Relaxed structures: Fm-3m Rh(110) on Im-3m Nb(110)

3 cells of Rh(110) on 4 of Nb(110), with [1-1-2] along [1-10]; the film is strained by +0.2% and +0.2% in the plane and +0.1% along its normal. The learned potential PET-MAD placed the film on the substrate, for up to three pairs of terminations. DFT then relaxed up to 6 Å on each side of the interface, with the rest of the substrate held and the rest of the film rigid, and the same atoms of each slab alone.

The interface (Nb20Rh27), relaxed in r2SCAN+rVV10:
47
Lattice="-3.8039 2.6897 0 -3.8039 -5.3795 0 0 0 35.84" pbc="T T F"
Nb -4.757 -2.694 7.078
Nb -1.904 -2.694 7.078
Nb -2.855 -0.004 7.078
Nb -0.003 -0.004 7.078
Nb -2.855 -4.036 9.303
Nb -3.806 -1.346 9.303
Nb -0.953 -1.346 9.303
Nb -1.904 1.343 9.303
Nb -4.755 -2.69 11.65
Nb -1.902 -2.69 11.65
Nb -2.853 0 11.65
Nb 0 0 11.65
Nb -2.877 -4.053 13.921
Nb -3.777 -1.323 13.921
Nb -0.938 -1.31 13.981
Nb -1.912 1.313 13.98
Nb -4.814 -2.622 16.128
Nb -5.642 -0.062 16.129
Nb -3.872 -5.242 16.512
Nb -2.781 -0.131 16.514
Rh -5.852 -3.631 18.228
Rh -3.327 -2.683 18.21
Rh -4.606 0.954 18.228
Rh -3.927 -4.925 19.494
Rh -5.229 -1.339 19.489
Rh -2.727 -0.443 19.494
Rh -5.856 -3.583 20.857
Rh -3.327 -2.683 20.855
Rh -4.601 0.906 20.857
Rh -3.96 -4.928 22.211
Rh -5.228 -1.338 22.203
Rh -2.693 -0.439 22.211
Rh -5.863 -3.58 23.543
Rh -3.327 -2.683 23.543
Rh -4.595 0.903 23.543
Rh -3.961 -4.925 24.835
Rh -5.229 -1.339 24.835
Rh -2.693 -0.442 24.835
Rh -5.86 -3.579 26.205
Rh -3.324 -2.682 26.205
Rh -4.592 0.904 26.205
Rh -3.959 -4.925 27.564
Rh -5.227 -1.339 27.564
Rh -2.691 -0.442 27.564
Rh -5.859 -3.583 28.761
Rh -3.323 -2.686 28.761
Rh -4.591 0.9 28.761

The strained slab of Fm-3m Rh(110) alone (Rh27), relaxed in r2SCAN+rVV10:
27
Lattice="-3.8039 2.6897 0 -3.8039 -5.3795 0 0 0 24" pbc="T T F"
Rh -5.861 -3.577 6.774
Rh -3.325 -2.68 6.774
Rh -4.593 0.906 6.774
Rh -3.959 -4.922 7.984
Rh -5.227 -1.335 7.984
Rh -2.691 -0.439 7.984
Rh -5.861 -3.576 9.329
Rh -3.325 -2.68 9.329
Rh -4.593 0.906 9.329
Rh -3.959 -4.921 10.697
Rh -5.227 -1.335 10.697
Rh -2.691 -0.438 10.697
Rh -5.862 -3.577 12.011
Rh -3.326 -2.68 12.011
Rh -4.594 0.906 12.011
Rh -3.96 -4.921 13.303
Rh -5.228 -1.335 13.303
Rh -2.692 -0.439 13.303
Rh -5.859 -3.576 14.672
Rh -3.323 -2.679 14.672
Rh -4.591 0.907 14.672
Rh -3.958 -4.922 16.031
Rh -5.226 -1.336 16.031
Rh -2.69 -0.439 16.031
Rh -5.858 -3.579 17.229
Rh -3.323 -2.682 17.229
Rh -4.59 0.904 17.229
